Relaxed surfaces of AuAg3 (Pm-3m)

Miller indices refer to the conventional cell with roughly a = 4.1 Å. A slab's termination, or an adsorbate's site, needn't be the most stable one. Unless it was free, the lattice is the bulk crystal's, which may come from another functional.

A (111) slab (21 Ag and 7 Au atoms), relaxed in r2SCAN:
28
Lattice="5.8083 0 0 2.9041 5.0301 0 0 0 28.6273" pbc="T T F"
Au 0 0 7.245
Ag 2.904 0.003 7.22
Ag 1.455 2.513 7.22
Ag 4.354 2.513 7.22
Ag 1.458 0.842 9.59
Ag 4.35 0.842 9.59
Ag 2.904 3.346 9.59
Au 5.808 3.353 9.603
Au 2.904 1.677 11.947
Ag 5.808 1.673 11.946
Ag 4.353 4.193 11.946
Ag 7.263 4.193 11.946
Au 0 0 14.314
Ag 2.904 0 14.314
Ag 1.452 2.515 14.314
Ag 4.356 2.515 14.314
Ag 1.449 0.837 16.682
Ag 4.359 0.837 16.682
Ag 2.904 3.357 16.682
Au 5.808 3.353 16.681
Au 2.904 1.677 19.024
Ag 5.808 1.684 19.037
Ag 4.362 4.188 19.037
Ag 7.254 4.188 19.037
Au 0 0 21.382
Ag 4.359 2.517 21.408
Ag 7.258 2.517 21.408
Ag 5.808 5.027 21.408

A (100) slab (12 Ag and 4 Au atoms), relaxed in r2SCAN with the first 8 atoms held:
16
Lattice="4.1071 0 0 0 4.1071 0 0 0 28.7748" pbc="T T F"
Au 0 0 11.307
Ag 2.054 2.054 11.307
Ag 2.054 0 13.361
Ag 0 2.054 13.361
Au 0 0 15.414
Ag 2.054 2.054 15.414
Ag 2.054 0 17.468
Ag 0 2.054 17.468
Ag 2.054 2.054 7.169
Au 0 0 7.27
Ag 2.054 0 9.247
Ag 0 2.054 9.247
Au 0 0 19.526
Ag 2.054 2.054 19.529
Ag 2.054 0 21.541
Ag 0 2.054 21.541

A (221) slab (24 Ag and 8 Au atoms), relaxed in r2SCAN with the first 12 atoms held:
32
Lattice="5.8083 0 0 2.9041 8.7124 0 0 0 24.6677" pbc="T T F"
Au 2.904 6.776 10.623
Ag 5.808 6.776 10.623
Ag 1.452 4.356 11.307
Ag 4.356 4.356 11.307
Ag 2.904 1.936 11.992
Au 5.808 1.936 11.992
Ag 4.356 8.228 12.676
Ag 7.26 8.228 12.676
Ag 2.904 5.808 13.361
Au 5.808 5.808 13.361
Ag 1.452 3.388 14.045
Ag 4.356 3.388 14.045
Ag 1.452 1.392 7.338
Ag 4.35 1.392 7.338
Ag 2.902 7.734 7.893
Au 5.805 7.718 7.917
Ag 4.36 5.348 8.538
Ag 7.255 5.35 8.536
Au 2.902 2.996 9.19
Ag 5.808 2.972 9.196
Ag 1.448 0.51 9.978
Ag 4.356 0.511 9.978
Au 2.906 0.934 14.692
Ag 5.809 0.96 14.672
Ag 4.358 7.181 15.482
Ag 7.261 7.181 15.482
Au 2.905 4.8 16.097
Ag 5.809 4.81 16.135
Ag 1.462 2.456 16.776
Ag 4.351 2.455 16.778
Au 5.812 0.1 17.302
Ag 2.907 0.052 17.361

A (110) slab (30 Ag and 10 Au atoms), relaxed in r2SCAN:
40
Lattice="5.8083 0 0 0 8.2142 0 0 0 28.9207" pbc="T T F"
Au 0 0 7.429
Ag 2.904 0 7.363
Ag 1.456 2.095 8.648
Ag 4.353 2.095 8.648
Ag 1.456 6.119 8.648
Ag 4.353 6.119 8.648
Ag 0 4.107 10.036
Au 2.904 4.107 10.011
Ag 0 0 10.188
Au 2.904 0 10.174
Ag 1.452 2.084 11.553
Ag 4.356 2.084 11.553
Ag 1.452 6.13 11.553
Ag 4.356 6.13 11.553
Au 0 0 13.011
Ag 2.904 0 13.003
Au 0 4.107 13.018
Ag 2.904 4.107 13.01
Ag 1.452 2.054 14.46
Ag 4.356 2.054 14.46
Ag 1.452 6.161 14.46
Ag 4.356 6.161 14.46
Ag 0 0 15.911
Au 2.904 0 15.902
Ag 0 4.107 15.917
Au 2.904 4.107 15.91
Ag 1.452 2.023 17.367
Ag 4.357 2.023 17.367
Ag 1.452 6.191 17.367
Ag 4.357 6.191 17.367
Au 0 4.107 18.747
Ag 2.904 4.107 18.733
Au 0 0 18.91
Ag 2.904 0 18.885
Ag 1.448 2.012 20.273
Ag 4.36 2.012 20.273
Ag 1.448 6.202 20.273
Ag 4.36 6.202 20.273
Au 2.904 4.107 21.492
Ag 0 4.107 21.557
